Relaxed structures: Fm-3m Pt(111) on I41/amd YPO4(110)

13 cells of Pt(111) on 3 of YPO4(110), with [13-4] along [1-10]; the film is strained by +4.0% and −3.3% in the plane and −0.4% along its normal. The learned potential PET-MAD placed the film on the substrate, for up to three pairs of terminations. DFT then relaxed up to 6 Å on each side of the interface, with the rest of the substrate held and the rest of the film rigid, and the same atoms of each slab alone.

The interface (O96P24Pt78Y24), relaxed in r2SCAN+rVV10:
222
Lattice="-8.2444 5.1166 0 -0.641 -10.2332 0 0 0 46.08" pbc="T T F"
O -1.847 -8.982 6.986
O -1.956 -6.378 6.975
O -4.382 -3.865 6.986
O -4.491 -1.261 6.975
O -6.916 1.251 6.986
O -7.025 3.856 6.975
P -1.908 -7.677 7.779
P -4.442 -2.561 7.779
P -6.977 2.556 7.779
Y -6.034 -5.118 7.983
Y -0.324 -5.118 7.983
Y -2.859 -0.002 7.983
O -3.186 -7.953 8.67
O -0.639 -7.395 8.681
O -5.72 -2.836 8.67
O -3.174 -2.278 8.681
O -8.255 2.28 8.67
O -5.708 2.838 8.681
O -4.422 -5.461 9.498
O -7.645 -4.77 9.493
O -1.935 -4.77 9.493
O -6.956 -0.344 9.498
O -1.246 -0.344 9.498
O -4.47 0.347 9.493
P -3.177 -5.116 10.339
Y -7.298 -2.558 10.309
Y -1.588 -2.558 10.309
P -5.711 0.001 10.339
P -0.001 0.001 10.339
Y -4.122 2.558 10.309
O -0.849 -8.969 11.188
O -2.967 -6.381 11.184
O -3.383 -3.853 11.188
O -5.501 -1.264 11.184
O -5.918 1.264 11.188
O -8.035 3.852 11.184
O -5.816 -6.378 11.905
O -6.244 -3.856 11.905
O -0.534 -3.856 11.905
O -8.351 -1.262 11.905
O -2.641 -1.262 11.905
O -3.069 1.261 11.905
Y -1.908 -7.675 12.761
P -6.03 -5.117 12.761
P -0.321 -5.117 12.761
Y -4.443 -2.558 12.761
P -2.855 0 12.761
Y -6.977 2.558 12.761
O -7.258 -5.481 13.612
O -1.548 -5.481 13.612
O -4.803 -4.753 13.612
O -4.082 -0.364 13.612
O -7.337 0.364 13.612
O -1.628 0.364 13.612
O -3.536 -7.311 14.336
O -8.525 -2.922 14.336
O -2.815 -2.922 14.336
O -6.07 -2.194 14.336
O -0.36 -2.194 14.336
O -5.35 2.194 14.336
Y -3.175 -5.117 15.187
P -7.298 -2.558 15.187
P -1.588 -2.558 15.187
Y -5.71 0 15.187
Y 0 0 15.187
P -4.122 2.558 15.187
O -4.982 -6.413 16.038
O -7.079 -3.82 16.038
O -1.369 -3.82 16.038
O -7.516 -1.297 16.038
O -1.806 -1.297 16.038
O -3.904 1.297 16.038
O -1.69 -8.936 16.762
O -2.127 -6.413 16.762
O -4.224 -3.82 16.762
O -4.661 -1.297 16.762
O -6.759 1.297 16.762
O -7.196 3.82 16.762
P -1.908 -7.675 17.613
Y -6.03 -5.117 17.613
Y -0.321 -5.117 17.613
P -4.443 -2.558 17.613
Y -2.855 0 17.613
P -6.977 2.558 17.613
O -3.136 -8.039 18.464
O -0.681 -7.311 18.464
O -5.67 -2.922 18.464
O -3.215 -2.194 18.464
O -8.205 2.194 18.464
O -5.75 2.922 18.464
O -4.403 -5.481 19.188
O -7.658 -4.753 19.188
O -1.948 -4.753 19.188
O -6.937 -0.364 19.188
O -1.228 -0.364 19.188
O -4.482 0.364 19.188
P -3.175 -5.117 20.039
Y -7.298 -2.558 20.039
Y -1.588 -2.558 20.039
P -5.71 0 20.039
P 0 0 20.039
Y -4.122 2.558 20.039
O -0.861 -8.964 20.879
O -2.958 -6.384 20.884
O -3.4 -3.856 20.892
O -5.49 -1.268 20.884
O -5.926 1.266 20.89
O -8.024 3.861 20.902
O -0.54 -3.837 21.636
O -2.633 -1.263 21.632
O -8.315 -1.245 21.613
O -3.084 1.256 21.631
O -5.815 -6.38 21.675
O -6.285 -3.863 21.666
Y -1.894 -7.676 22.423
P -6.049 -5.117 22.532
Y -4.468 -2.554 22.46
P -8.538 0.011 22.479
P -2.861 -0.004 22.491
Y -6.968 2.561 22.492
O -1.529 -5.501 23.313
O -4.096 -0.381 23.334
O -7.3 0.399 23.311
O -1.633 0.374 23.344
O -7.261 -5.495 23.409
O -4.813 -4.735 23.37
O -3.491 -7.278 23.981
O -2.831 -2.992 23.959
O -8.555 -2.944 23.992
O -6.064 -2.156 24.063
O -0.353 -2.154 24.08
O -5.327 2.164 24.128
P -1.624 -2.6 24.845
P -4.664 -7.723 24.886
Y -3.155 -5.135 24.876
P -7.369 -2.439 24.853
Y -5.668 -0.007 24.985
Y -0.059 0.032 24.973
O -7.645 -1.106 25.542
O -1.383 -3.899 25.63
O -3.693 1.217 25.643
O -1.96 -1.354 25.675
O -4.852 -6.46 25.758
O -7.182 -3.655 25.789
Pt -1.552 -7.287 27.776
Pt -4.106 -6.363 27.836
Pt -1.993 -4.438 27.812
Pt -4.543 -3.656 27.84
Pt -2.52 -1.564 27.806
Pt -5.172 -1.051 27.782
Pt -0.439 0.219 27.833
Pt -3.027 1.152 27.813
Pt -7.193 -3.13 27.902
Pt -7.744 -0.323 27.874
Pt -5.751 1.597 27.909
Pt -8.21 2.57 27.943
Pt -6.801 -5.894 27.98
Pt -2.641 -6.065 30.035
Pt -2.201 -8.846 30.092
Pt -5.22 -5.288 30.138
Pt -0.504 -4.2 30.137
Pt -3.067 -3.306 30.102
Pt -5.703 -2.603 30.139
Pt -8.307 -1.873 30.117
Pt -3.594 -0.576 30.071
Pt -4.118 2.199 30.119
Pt -7.828 -4.602 30.198
Pt -1.014 -1.374 30.171
Pt -6.195 0.1 30.161
Pt -6.687 2.873 30.229
Pt -0.634 -8.482 32.35
Pt -3.192 -7.636 32.347
Pt -1.102 -5.74 32.327
Pt -3.659 -4.892 32.344
Pt -4.144 -2.149 32.34
Pt -4.634 0.589 32.338
Pt -5.76 -6.881 32.377
Pt -6.258 -4.135 32.396
Pt -1.561 -2.978 32.359
Pt -6.76 -1.406 32.37
Pt -2.069 -0.189 32.363
Pt -7.226 1.34 32.393
Pt -7.728 4.113 32.408
Pt -1.631 -7.256 34.585
Pt -4.217 -6.468 34.585
Pt -6.803 -5.681 34.585
Pt -2.117 -4.5 34.585
Pt -4.703 -3.713 34.585
Pt -7.289 -2.926 34.585
Pt -2.603 -1.745 34.585
Pt -5.189 -0.958 34.585
Pt -7.775 -0.171 34.585
Pt -0.503 0.223 34.585
Pt -3.089 1.01 34.585
Pt -5.675 1.797 34.585
Pt -8.261 2.584 34.585
Pt -2.183 -8.791 36.82
Pt -2.669 -6.036 36.82
Pt -5.255 -5.248 36.82
Pt -7.841 -4.461 36.82
Pt -0.57 -4.068 36.82
Pt -3.156 -3.28 36.82
Pt -5.742 -2.493 36.82
Pt -8.328 -1.706 36.82
Pt -1.056 -1.313 36.82
Pt -3.642 -0.525 36.82
Pt -6.228 0.262 36.82
Pt -4.128 2.23 36.82
Pt -6.714 3.017 36.82
Pt -0.64 -8.357 39.091
Pt -3.226 -7.569 39.091
Pt -5.812 -6.782 39.091
Pt -1.126 -5.602 39.091
Pt -3.712 -4.814 39.091
Pt -6.298 -4.027 39.091
Pt -1.613 -2.846 39.091
Pt -4.199 -2.059 39.091
Pt -6.785 -1.272 39.091
Pt -2.099 -0.091 39.091
Pt -4.685 0.696 39.091
Pt -7.271 1.483 39.091
Pt -7.757 4.238 39.091

The strained slab of Fm-3m Pt(111) alone (Pt78), relaxed in r2SCAN+rVV10:
78
Lattice="-8.2444 5.1166 0 -0.641 -10.2332 0 0 0 25.6" pbc="T T F"
Pt -1.602 -7.385 7.207
Pt -4.188 -6.597 7.209
Pt -6.775 -5.814 7.209
Pt -2.088 -4.629 7.207
Pt -4.675 -3.843 7.208
Pt -7.261 -3.059 7.209
Pt -2.574 -1.873 7.207
Pt -5.161 -1.089 7.209
Pt -7.748 -0.304 7.208
Pt -0.476 0.091 7.208
Pt -3.061 0.882 7.208
Pt -5.649 1.664 7.21
Pt -8.235 2.452 7.208
Pt -2.168 -8.897 9.478
Pt -2.654 -6.141 9.478
Pt -5.241 -5.355 9.479
Pt -7.827 -4.571 9.479
Pt -0.554 -4.176 9.479
Pt -3.14 -3.386 9.478
Pt -5.727 -2.601 9.479
Pt -8.313 -1.815 9.479
Pt -1.041 -1.42 9.479
Pt -3.627 -0.631 9.478
Pt -6.213 0.153 9.479
Pt -4.113 2.124 9.478
Pt -6.7 2.908 9.479
Pt -0.63 -8.453 11.703
Pt -3.215 -7.663 11.702
Pt -5.801 -6.877 11.702
Pt -1.116 -5.697 11.702
Pt -3.702 -4.908 11.702
Pt -6.288 -4.122 11.703
Pt -1.602 -2.942 11.702
Pt -4.188 -2.153 11.702
Pt -6.774 -1.368 11.702
Pt -2.088 -0.186 11.702
Pt -4.674 0.602 11.702
Pt -7.26 1.387 11.703
Pt -7.747 4.142 11.702
Pt -1.672 -7.228 13.92
Pt -4.258 -6.441 13.92
Pt -6.844 -5.654 13.92
Pt -2.158 -4.473 13.92
Pt -4.744 -3.686 13.92
Pt -7.33 -2.899 13.92
Pt -2.644 -1.718 13.92
Pt -5.23 -0.931 13.92
Pt -7.816 -0.144 13.92
Pt -0.544 0.25 13.92
Pt -3.13 1.037 13.92
Pt -5.716 1.824 13.92
Pt -8.302 2.611 13.92
Pt -2.224 -8.763 16.155
Pt -2.71 -6.008 16.155
Pt -5.296 -5.221 16.155
Pt -7.882 -4.434 16.155
Pt -0.611 -4.04 16.155
Pt -3.197 -3.253 16.155
Pt -5.783 -2.466 16.155
Pt -8.369 -1.679 16.155
Pt -1.097 -1.285 16.155
Pt -3.683 -0.498 16.155
Pt -6.269 0.289 16.155
Pt -4.169 2.257 16.155
Pt -6.755 3.044 16.155
Pt -0.681 -8.329 18.426
Pt -3.267 -7.542 18.426
Pt -5.853 -6.755 18.426
Pt -1.167 -5.574 18.426
Pt -3.753 -4.787 18.426
Pt -6.339 -4 18.426
Pt -1.654 -2.819 18.426
Pt -4.24 -2.032 18.426
Pt -6.826 -1.245 18.426
Pt -2.14 -0.064 18.426
Pt -4.726 0.723 18.426
Pt -7.312 1.51 18.426
Pt -7.798 4.266 18.426
